Relaxed structures from a DFT study of an O vacancy near the interface of orthorhombic Hf0.5Zr0.5O2(100) on amorphous SiO2

They can include metastable forms and reference structures, such as a clean host or a free molecule. Learned potentials proposed many of the starting structures, and made any amorphous part.

A periodic cell (Hf25O173Si37Zr25, charge +1, net moment 1 μB), relaxed in r2SCAN:
260
Lattice="11.3069 0 0 0.0483 11.343 0 0 0 25.8547" pbc="T T T"
O 11.202 10.291 0.018
O 6.738 1.118 0.144
O 2.877 6.043 0.076
O 0.39 6.83 0.237
O 4.963 7.69 0.224
O 9.321 1.941 0.297
O 7.29 8.878 0.256
O 2.458 10.955 0.32
O 4.876 4.156 0.37
Zr 2.414 1.876 0.929
Zr 9.127 4.168 0.94
Hf 1.118 5.034 0.938
Hf 3.575 9.336 1.016
Zr 11.302 8.623 1.18
Zr 6.836 10.736 1.245
Hf 5.908 2.825 1.339
Zr 4.634 5.875 1.27
Hf 10.471 0.639 1.418
Hf 8.24 7.422 1.38
O 4.246 1.639 1.748
O 8.797 10.786 1.725
O 10.937 3.744 1.81
O 6.596 6.222 1.825
O 1.884 8.489 1.832
O 0.937 1.118 2.424
O 7.681 3.365 2.41
O 5.312 10.121 2.36
O 2.025 3.432 2.453
O 9.905 7.967 2.543
O 3.158 5.614 2.605
O 8.9 5.649 2.572
O 4.164 7.945 2.642
O 6.476 1.066 2.728
O 11.034 10.267 2.674
O 0.685 6.206 2.893
O 5.269 4.09 2.977
O 7.485 8.708 2.953
O 3.009 10.773 3.005
O 9.791 1.67 3.084
Zr 4.59 0.555 3.596
Zr 0.254 2.891 3.605
Zr 7.053 5.165 3.631
Zr 2.425 7.371 3.604
Zr 9.259 9.735 3.711
Hf 5.65 8.636 3.936
Hf 7.951 1.856 3.998
Hf 3.42 4.127 4.015
Hf 10.308 6.354 4.012
Hf 1.257 10.912 3.955
O 5.817 6.582 4.443
O 3.506 2.036 4.452
O 10.352 4.297 4.498
O 1.247 8.831 4.483
O 8.092 11.151 4.506
O 0.508 1.309 4.992
O 7.29 3.602 5.036
O 5.061 10.384 5.005
O 2.745 5.858 5.104
O 9.576 8.138 5.054
O 8.464 5.884 5.206
O 6.171 1.342 5.337
O 1.695 3.584 5.301
O 3.948 8.134 5.254
O 10.72 10.413 5.265
O 9.177 2.076 5.726
O 4.7 4.319 5.696
O 0.184 6.564 5.726
O 6.959 8.865 5.658
O 2.483 11.132 5.704
Zr 2.299 1.809 6.281
Zr 9.094 4.146 6.275
Zr 4.588 6.398 6.271
Zr 0.077 8.679 6.289
Zr 6.834 10.931 6.287
Hf 10.361 0.67 6.567
Hf 5.872 2.934 6.64
Hf 8.127 7.495 6.592
Hf 3.657 9.719 6.603
Hf 1.345 5.181 6.702
O 6.447 6.304 7.095
O 1.94 8.611 7.118
O 8.668 10.895 7.138
O 4.077 1.911 7.246
O 10.92 4.023 7.161
O 0.79 1.23 7.575
O 7.634 3.487 7.699
O 3.151 5.73 7.69
O 9.886 8.037 7.659
O 5.369 10.317 7.655
O 11.046 10.31 7.845
O 8.804 5.757 7.851
O 4.276 8.051 7.869
O 6.451 1.246 7.992
O 1.888 3.561 8.2
O 7.504 8.645 8.317
O 9.719 1.755 8.389
O 5.284 4.085 8.379
O 0.739 6.348 8.354
O 3.027 10.928 8.392
Zr 0.024 2.9 8.941
Zr 6.988 5.31 8.92
Zr 2.49 7.509 8.882
Zr 9.204 9.847 8.889
Zr 4.665 0.744 9.013
Hf 10.207 6.535 9.22
Hf 1.205 10.945 9.21
Hf 7.881 1.964 9.344
Hf 3.551 4.15 9.301
Hf 5.696 8.789 9.293
O 1.125 8.815 9.591
O 5.701 6.689 9.668
O 10.336 4.425 9.906
O 8.134 11.291 9.914
O 0.838 1.434 10.127
O 3.606 2.226 10.103
O 2.712 5.853 10.297
O 9.609 8.316 10.277
O 5.126 10.541 10.265
O 7.291 3.744 10.376
O 8.417 6.074 10.415
O 10.667 10.596 10.389
O 3.87 8.279 10.547
O 6.163 1.522 10.664
O 4.718 4.458 11.045
O 11.214 6.673 11.044
O 7.009 8.986 10.966
O 9.192 2.208 11.054
O 1.974 10.588 11.248
Zr 0.175 8.84 11.429
Zr 8.988 4.296 11.515
Zr 4.506 6.513 11.453
Zr 2.307 1.441 11.693
O 1.315 3.722 11.744
Zr 6.751 10.974 11.667
Hf 10.008 0.506 11.819
Hf 8.28 7.623 11.883
Hf 1.38 5.817 12.002
Hf 5.666 3.004 12.066
O 6.401 6.547 12.15
O 1.827 8 12.252
Hf 3.341 9.507 12.453
O 8.444 11.183 12.645
O 0.25 1.514 12.67
O 9.999 8.146 12.93
Si 0.379 3.102 12.979
O 10.293 3.841 12.99
O 3.256 5.784 13.004
O 8.632 5.82 13.026
O 3.392 0.329 13.075
O 5.347 10.221 13.126
O 11.028 10.313 13.052
O 5.913 1.263 13.164
O 3.774 2.915 13.188
O 7.089 3.873 13.232
O 4.615 7.843 13.196
Si 6.113 7.373 13.585
O 7.361 8.35 13.597
Si 4.843 0.265 13.857
O 1.008 5.789 13.946
Si 7.619 5.162 14.131
Si 10.443 9.201 14.09
O 1.266 3.124 14.311
O 2.749 9.563 14.356
Si 2.869 3.17 14.536
Si 2.533 5.888 14.498
O 6.366 6.122 14.624
O 0.369 8.592 14.97
O 9.299 9.547 15.187
O 3.145 4.602 15.261
Si 1.957 8.629 15.361
O 4.902 0.38 15.488
O 8.462 4.867 15.488
O 2.662 7.177 15.453
O 2.999 2.015 15.65
O 0.57 11.307 16.027
Si 4.301 1.563 16.448
O 9.419 7.191 16.362
O 5.277 2.872 16.523
Si 9.339 5.597 16.639
Si 9.167 8.774 16.61
O 9.794 1.339 16.766
O 10.754 4.8 16.811
O 1.845 9.212 16.925
Si 0.072 1.184 16.978
Si 0.534 10.092 17.163
O 0.768 2.578 17.299
O 7.694 2.87 17.338
O 7.763 9.066 17.397
O 10.436 9.38 17.486
Si 6.216 3.384 17.732
Si 8.878 2.005 17.942
O 3.881 1.188 17.98
Si 11.175 3.78 17.998
O 6.242 4.97 18.066
O 8.767 5.427 18.138
O 0.445 0.099 18.348
O 9.946 2.958 18.717
O 8.286 0.797 18.81
Si 7.088 8.797 18.878
Si 7.42 5.669 18.973
O 5.744 2.623 19.078
O 0.708 4.463 19.157
O 7.305 7.244 19.183
O 5.503 9.011 19.237
Si 4.433 1.745 19.421
O 1.401 6.951 19.613
O 0.927 9.521 19.732
O 7.869 9.769 19.909
Si 0.33 10.978 19.994
Si 8.535 11.212 20.111
O 4.897 0.476 20.274
Si 1.216 5.481 20.279
O 3.42 2.593 20.381
O 7.541 4.983 20.419
O 10.106 10.98 20.357
Si 1.639 8.281 20.496
O 3.198 8.656 20.565
Si 4.805 8.733 20.699
O 2.647 5.027 20.829
O 1.069 0.519 21.05
O 5.118 4.386 21.148
O 7.925 0.665 21.363
Si 3.62 3.889 21.387
O 5.365 7.379 21.375
O 0.219 5.612 21.552
Si 6.624 4.544 21.676
Si 4.759 0.084 21.843
O 5.163 9.863 21.81
O 0.867 8.107 21.915
O 7.206 3.133 22.176
O 3.277 0.335 22.362
Si 1.727 0.681 22.537
Si 7.247 1.565 22.493
O 5.764 0.974 22.739
Si 0.429 6.736 22.721
O 6.576 5.655 22.858
Si 5.582 6.941 22.927
O 3.422 3.697 22.991
O 1.452 2.173 23.087
O 4.174 6.657 23.647
O 10.409 6.796 23.63
O 1.184 10.971 23.625
O 1.673 6.399 23.673
O 8.17 1.414 23.811
O 6.294 8.133 23.781
Si 2.542 2.894 24.107
Si 2.873 6.999 24.595
O 3.32 1.762 24.933
O 2.735 8.53 25.089
Si 10.215 6.479 25.232
Si 5.924 8.686 25.24
Si 1.135 11.133 25.228
Si 7.95 1.951 25.295
O 1.886 3.629 25.453
O 10.71 4.842 25.505
O 7.449 3.454 25.62
O 5.25 10.126 25.567
O 0.589 1.259 25.746
O 8.66 5.934 25.789
O 9.705 8.013 25.836

A periodic cell (Hf25O173Si37Zr25, charge +2), relaxed in r2SCAN:
260
Lattice="11.3069 0 0 0.0483 11.343 0 0 0 25.8547" pbc="T T T"
O 2.87 6.051 0.038
O 6.74 1.121 0.146
O 11.218 10.284 0.074
O 0.399 6.829 0.211
O 4.982 7.695 0.211
O 7.3 8.877 0.245
O 9.321 1.933 0.297
O 4.867 4.144 0.382
O 2.489 10.969 0.364
Zr 2.432 1.884 0.921
Zr 9.136 4.165 0.922
Hf 1.119 5.037 0.907
Hf 3.593 9.32 0.987
Zr 4.627 5.883 1.23
Zr 11.307 8.595 1.19
Zr 6.836 10.733 1.227
Hf 5.917 2.818 1.336
Hf 10.474 0.63 1.418
Hf 8.239 7.414 1.359
O 8.796 10.776 1.736
O 4.254 1.637 1.773
O 10.945 3.749 1.813
O 6.592 6.207 1.818
O 1.898 8.495 1.837
O 0.938 1.111 2.444
O 7.688 3.362 2.414
O 5.321 10.125 2.362
O 2.034 3.422 2.474
O 9.895 7.959 2.543
O 3.165 5.61 2.588
O 8.904 5.641 2.566
O 4.182 7.936 2.628
O 6.492 1.059 2.728
O 11.034 10.254 2.689
O 0.688 6.228 2.887
O 5.277 4.068 2.998
O 7.485 8.69 2.957
O 9.797 1.667 3.092
O 3.021 10.771 3.051
Zr 4.6 0.554 3.591
Zr 0.264 2.881 3.591
Zr 7.052 5.158 3.608
Zr 2.434 7.37 3.581
Zr 9.256 9.727 3.693
Hf 5.653 8.632 3.92
Hf 7.957 1.855 3.981
Hf 3.427 4.119 3.998
Hf 10.309 6.347 3.995
Hf 1.258 10.91 3.953
O 5.818 6.575 4.448
O 3.516 2.028 4.484
O 10.361 4.293 4.505
O 1.254 8.818 4.493
O 8.098 11.147 4.515
O 0.516 1.306 5.007
O 7.3 3.596 5.039
O 5.073 10.375 5.015
O 2.754 5.85 5.099
O 9.585 8.127 5.055
O 8.465 5.878 5.2
O 3.948 8.128 5.246
O 6.165 1.336 5.332
O 1.702 3.578 5.314
O 10.717 10.403 5.264
O 9.179 2.069 5.732
O 4.707 4.311 5.705
O 0.185 6.55 5.73
O 6.966 8.854 5.665
O 2.48 11.122 5.726
Zr 9.107 4.138 6.249
Zr 4.601 6.388 6.244
Zr 2.313 1.802 6.274
Zr 0.084 8.666 6.264
Zr 6.852 10.922 6.26
Hf 10.368 0.66 6.545
Hf 5.887 2.932 6.619
Hf 8.138 7.481 6.573
Hf 3.668 9.708 6.586
Hf 1.354 5.175 6.683
O 6.458 6.287 7.095
O 1.946 8.602 7.127
O 8.677 10.882 7.146
O 10.932 4.016 7.172
O 4.087 1.923 7.293
O 0.794 1.208 7.58
O 7.647 3.474 7.701
O 3.168 5.699 7.693
O 9.893 8.023 7.665
O 5.385 10.31 7.668
O 8.819 5.74 7.842
O 11.052 10.287 7.833
O 4.289 8.04 7.862
O 6.485 1.219 7.967
O 1.897 3.53 8.209
O 7.52 8.631 8.325
O 9.737 1.737 8.389
O 5.303 4.055 8.386
O 0.752 6.347 8.363
O 3.053 10.932 8.383
Zr 0.02 2.903 8.93
Zr 7.006 5.294 8.895
Zr 2.5 7.506 8.86
Zr 9.219 9.831 8.869
Zr 4.726 0.696 8.966
Hf 1.211 10.964 9.145
Hf 10.21 6.52 9.204
Hf 7.902 1.954 9.319
Hf 3.554 4.128 9.258
Hf 5.714 8.768 9.28
O 1.185 8.851 9.626
O 5.71 6.67 9.651
O 10.346 4.423 9.917
O 8.182 11.282 9.934
O 0.903 1.444 10.109
O 3.581 2.111 10.196
O 2.727 5.83 10.274
O 9.621 8.313 10.293
O 5.127 10.519 10.283
O 7.29 3.721 10.376
O 8.425 6.064 10.406
O 10.721 10.594 10.388
O 3.882 8.26 10.542
O 6.187 1.491 10.626
O 9.217 2.202 11.025
O 4.704 4.411 11.015
O 11.229 6.681 11.043
O 7.024 8.971 10.969
O 2.15 10.764 11.162
Zr 4.539 6.481 11.416
Zr 0.165 8.813 11.411
Zr 8.97 4.284 11.512
Zr 2.318 1.434 11.696
Zr 6.777 10.952 11.659
Hf 10.008 0.508 11.788
O 1.263 3.718 11.759
Hf 8.3 7.601 11.888
Hf 5.68 2.968 12.011
Hf 1.404 5.795 11.955
O 6.426 6.533 12.123
O 1.834 8.062 12.253
Hf 3.425 9.504 12.382
O 0.318 1.5 12.627
O 8.476 11.154 12.643
O 3.275 5.752 12.948
Si 0.329 3.097 12.999
O 10.212 3.751 13.027
O 8.638 5.8 13.021
O 10.046 8.115 12.988
O 11.052 10.316 13.031
O 3.408 0.297 13.064
O 5.901 1.26 13.143
O 3.655 2.834 13.101
O 4.635 7.828 13.147
O 5.382 10.21 13.124
O 7.081 3.86 13.182
Si 6.126 7.35 13.564
O 7.377 8.326 13.591
Si 4.857 0.248 13.865
O 1.029 5.777 13.902
Si 7.61 5.128 14.12
Si 10.399 9.259 14.072
O 1.244 3.096 14.301
O 2.854 9.535 14.318
Si 2.563 5.809 14.438
Si 2.844 3.096 14.52
O 6.349 6.092 14.589
O 0.405 8.854 15.125
O 3.174 4.534 15.2
O 9.282 9.589 15.182
O 2.738 7.099 15.378
Si 2.166 8.583 15.35
O 4.918 0.342 15.487
O 8.432 4.818 15.471
O 2.998 1.931 15.6
O 9.322 7.195 16.226
O 0.64 11.262 16.288
Si 4.287 1.522 16.452
O 5.241 2.841 16.497
Si 9.303 5.606 16.599
Si 9.075 8.755 16.59
Si 0.457 9.713 16.684
O 9.789 1.281 16.782
O 10.748 4.884 16.753
O 1.929 9.07 16.898
Si 0.047 1.14 17.217
O 0.717 2.614 17.183
O 7.648 2.783 17.322
O 7.686 9.066 17.365
O 10.413 9.275 17.439
Si 6.193 3.344 17.712
Si 8.884 1.986 17.937
Si 11.171 3.813 17.914
O 3.851 1.161 17.973
O 6.222 4.938 17.999
O 8.726 5.494 18.092
O 9.898 3.061 18.621
O 0.209 0.594 18.721
O 8.359 0.813 18.893
Si 7.364 5.67 18.922
Si 6.996 8.803 18.861
O 5.686 2.626 19.065
O 0.696 4.521 19.075
O 7.188 7.241 19.126
O 5.415 9.035 19.215
Si 4.376 1.749 19.419
O 1.352 7.019 19.556
O 0.928 9.635 19.646
O 7.782 9.77 19.873
Si 0.232 11.034 20.046
Si 1.189 5.537 20.207
Si 8.526 11.167 20.159
O 4.848 0.502 20.295
O 3.352 2.613 20.35
O 7.487 4.979 20.366
Si 1.564 8.371 20.426
O 10.036 10.785 20.519
O 3.136 8.682 20.58
Si 4.737 8.763 20.691
O 2.62 5.074 20.767
O 5.071 4.378 21.143
O 0.959 0.458 21.205
Si 3.556 3.914 21.346
O 7.855 0.617 21.388
O 5.325 7.406 21.351
O 0.205 5.655 21.499
Si 6.587 4.539 21.635
O 0.777 8.171 21.844
O 5.118 9.88 21.812
Si 4.724 0.105 21.863
O 7.179 3.133 22.143
O 3.255 0.37 22.405
Si 7.212 1.567 22.485
Si 1.694 0.643 22.606
Si 0.399 6.792 22.655
O 5.728 0.992 22.767
O 6.558 5.663 22.81
Si 5.572 6.952 22.888
O 3.33 3.72 22.953
O 1.405 2.127 23.182
O 1.656 6.485 23.615
O 4.177 6.672 23.642
O 10.398 6.799 23.607
O 1.223 10.904 23.702
O 8.155 1.44 23.799
O 6.302 8.132 23.757
Si 2.525 2.896 24.101
Si 2.862 7.018 24.556
O 3.352 1.808 24.955
O 2.747 8.541 25.097
Si 10.216 6.481 25.202
Si 5.94 8.686 25.211
Si 7.951 1.954 25.285
Si 1.157 11.113 25.278
O 1.877 3.631 25.464
O 10.71 4.842 25.496
O 7.45 3.455 25.633
O 5.266 10.125 25.56
O 0.604 1.245 25.779
O 8.661 5.932 25.777
O 9.712 8.008 25.836

A periodic cell (Hf25O173Si37Zr25), relaxed in r2SCAN:
260
Lattice="11.3069 0 0 0.0483 11.343 0 0 0 25.8547" pbc="T T T"
O 2.88 6.041 0.04
O 9.71 7.989 0.026
O 11.226 10.253 0.097
O 6.728 1.096 0.198
O 0.407 6.818 0.239
O 4.985 7.677 0.234
O 9.314 1.895 0.299
O 7.3 8.863 0.268
O 4.864 4.123 0.401
O 2.488 10.96 0.395
Zr 2.425 1.864 0.953
Zr 9.134 4.146 0.956
Hf 1.136 5.03 0.968
Hf 3.593 9.328 1.069
Zr 11.305 8.575 1.238
Zr 4.628 5.865 1.256
Zr 6.839 10.709 1.292
Hf 5.903 2.797 1.378
Hf 8.227 7.394 1.399
Hf 10.468 0.607 1.459
O 4.247 1.606 1.794
O 10.941 3.724 1.833
O 6.59 6.182 1.843
O 8.8 10.753 1.762
O 1.901 8.46 1.854
O 7.684 3.326 2.441
O 5.315 10.087 2.408
O 0.939 1.084 2.479
O 2.028 3.393 2.461
O 3.125 5.578 2.564
O 8.894 5.613 2.584
O 9.888 7.931 2.578
O 4.182 7.896 2.663
O 11.032 10.233 2.72
O 6.476 1.028 2.764
O 0.671 6.197 2.899
O 5.27 4.056 3.005
O 7.477 8.674 2.976
O 9.789 1.635 3.116
O 3.016 10.72 3.058
Zr 4.595 0.514 3.646
Zr 0.257 2.851 3.627
Zr 2.432 7.346 3.619
Zr 7.057 5.119 3.653
Zr 9.263 9.697 3.748
Hf 7.946 1.818 4.034
Hf 3.417 4.087 3.996
Hf 10.295 6.311 4.03
Hf 5.653 8.592 3.98
Hf 1.258 10.887 4.006
O 3.497 1.998 4.473
O 10.335 4.25 4.518
O 5.821 6.532 4.469
O 1.243 8.791 4.496
O 8.087 11.104 4.54
O 0.505 1.284 5.06
O 7.29 3.558 5.064
O 2.761 5.812 5.076
O 9.57 8.091 5.08
O 5.068 10.338 5.055
O 1.674 3.559 5.23
O 8.467 5.83 5.229
O 6.174 1.295 5.346
O 3.942 8.083 5.276
O 10.72 10.378 5.299
O 4.673 4.247 5.715
O 0.194 6.523 5.714
O 6.962 8.806 5.694
O 2.477 11.079 5.743
O 9.168 2.01 5.769
Zr 2.307 1.808 6.304
Zr 9.104 4.08 6.312
Zr 4.58 6.335 6.289
Zr 0.078 8.628 6.297
Zr 6.849 10.893 6.318
Hf 10.366 0.627 6.639
Hf 8.121 7.42 6.616
Hf 3.651 9.672 6.645
Hf 5.846 2.876 6.674
Hf 1.361 5.129 6.652
O 6.433 6.217 7.115
O 1.93 8.539 7.136
O 4.127 1.729 7.218
O 10.95 3.963 7.166
O 8.686 10.814 7.18
O 0.834 1.124 7.645
O 7.621 3.423 7.721
O 3.135 5.657 7.665
O 9.898 7.944 7.67
O 5.409 10.22 7.702
O 1.996 3.389 7.931
O 8.785 5.681 7.866
O 4.28 7.97 7.893
O 11.043 10.212 7.862
O 6.508 1.153 7.981
O 0.747 6.252 8.347
O 9.763 1.737 8.436
O 5.237 3.952 8.426
O 7.515 8.537 8.357
O 3.057 10.795 8.409
Zr 6.951 5.207 8.94
Zr 2.505 7.399 8.893
Zr 9.219 9.726 8.919
Zr 4.729 0.627 9.012
Zr 0.186 2.881 8.962
Hf 10.216 6.418 9.215
Hf 1.212 10.845 9.192
Hf 7.923 1.905 9.343
Hf 5.705 8.688 9.323
Hf 3.429 3.999 9.367
O 5.694 6.6 9.697
O 1.23 8.764 9.675
O 10.323 4.35 9.828
O 8.2 11.228 9.919
O 3.499 1.942 10.029
O 0.563 1.219 10.191
O 2.748 5.788 10.243
O 9.62 8.148 10.291
O 5.106 10.429 10.332
O 7.309 3.679 10.4
O 8.435 5.962 10.442
O 10.704 10.376 10.405
O 6.176 1.429 10.625
O 1.597 3.517 10.6
O 3.878 8.187 10.589
O 0.064 6.553 11.037
O 7.028 8.906 10.984
O 4.682 4.277 11.055
O 2.202 10.839 11.149
O 9.125 2.154 11.153
Zr 9.073 4.235 11.53
Zr 4.46 6.371 11.47
Zr 0.198 8.666 11.47
Zr 2.096 1.595 11.635
Hf 10.098 0.459 11.718
Zr 6.808 10.938 11.682
Hf 1.177 5.152 11.874
Hf 8.278 7.533 11.882
Hf 5.913 2.995 12.091
O 6.42 6.369 12.155
Hf 3.431 9.577 12.235
O 1.863 8.335 12.415
O 10.873 3.923 12.489
O 8.557 11.021 12.572
O 0.251 1.491 12.737
O 2.973 5.753 12.805
O 3.511 0.84 12.945
O 8.794 5.778 13.041
O 9.989 8.137 12.99
O 11.064 10.323 12.991
O 6.133 1.21 13.137
O 5.262 10.31 13.105
O 1.927 3.219 13.228
O 7.456 3.765 13.206
O 4.633 7.686 13.212
O 4.557 3.331 13.56
Si 6.128 7.204 13.582
O 7.335 8.236 13.592
Si 4.85 0.424 13.785
Si 0.121 2.869 13.767
O 0.773 5.812 13.804
Si 10.329 9.334 14.016
Si 7.792 5.091 14.143
O 2.916 9.845 14.241
Si 3.163 3.405 14.341
Si 2.276 5.994 14.297
O 6.477 5.966 14.618
O 0.371 9.011 15.062
O 2.909 4.782 15.156
O 2.575 7.314 15.155
Si 2.159 8.84 15.173
O 9.226 9.642 15.156
O 4.82 0.573 15.416
O 2.919 2.25 15.452
O 8.625 4.831 15.502
O 0.533 0.057 16.235
Si 4.155 1.75 16.348
O 9.355 7.269 16.259
O 5.163 3.031 16.5
Si 9.381 5.691 16.648
Si 9.082 8.833 16.576
Si 0.449 9.836 16.596
O 9.734 1.367 16.839
O 1.952 9.262 16.766
O 10.845 5.046 16.901
Si 11.311 1.228 17.218
O 0.698 2.686 17.237
O 7.592 2.895 17.349
O 7.691 9.115 17.368
O 10.427 9.387 17.395
Si 6.129 3.456 17.719
O 3.691 1.372 17.871
Si 8.836 2.109 17.965
Si 11.193 3.886 17.989
O 6.19 5.045 18.051
O 8.712 5.563 18.103
O 9.869 3.17 18.646
O 0.216 0.629 18.708
Si 6.972 8.86 18.845
O 8.293 0.958 18.94
Si 7.366 5.747 18.947
O 5.602 2.697 19.044
O 0.739 4.494 19.194
O 7.236 7.321 19.182
O 5.374 9.019 19.172
Si 4.257 1.849 19.339
O 1.319 7.046 19.592
O 0.931 9.675 19.68
O 7.671 9.894 19.851
Si 0.198 11.068 20.029
Si 8.482 11.246 20.145
O 4.679 0.538 20.158
O 3.292 2.705 20.345
Si 1.206 5.572 20.274
O 7.481 5.038 20.384
O 9.984 10.779 20.419
Si 1.54 8.402 20.457
O 3.119 8.688 20.604
Si 4.721 8.793 20.669
O 2.656 5.176 20.842
O 0.836 0.493 21.247
O 5.081 4.377 21.198
O 7.887 0.659 21.431
Si 3.55 3.96 21.386
O 5.327 7.463 21.364
O 0.209 5.679 21.553
Si 4.651 0.174 21.741
Si 6.6 4.587 21.662
O 5.118 9.966 21.724
O 0.748 8.203 21.873
O 7.236 3.196 22.165
O 3.191 0.384 22.334
Si 7.18 1.622 22.477
Si 1.641 0.662 22.617
O 5.649 1.116 22.6
Si 0.393 6.825 22.703
O 6.563 5.724 22.822
Si 5.562 7.005 22.903
O 3.306 3.727 22.981
O 1.376 2.144 23.203
O 1.661 6.532 23.639
O 4.171 6.695 23.643
O 10.392 6.808 23.65
O 1.223 10.912 23.725
O 8.048 1.425 23.827
O 6.27 8.194 23.771
Si 2.507 2.893 24.133
Si 2.871 7.04 24.591
O 3.333 1.786 24.956
O 2.765 8.558 25.132
Si 10.219 6.467 25.248
Si 7.924 1.931 25.326
Si 5.929 8.693 25.255
Si 1.158 11.095 25.31
O 1.874 3.621 25.495
O 10.712 4.834 25.531
O 5.26 10.126 25.622
O 7.44 3.436 25.667
O 0.597 1.225 25.808
O 8.657 5.914 25.802
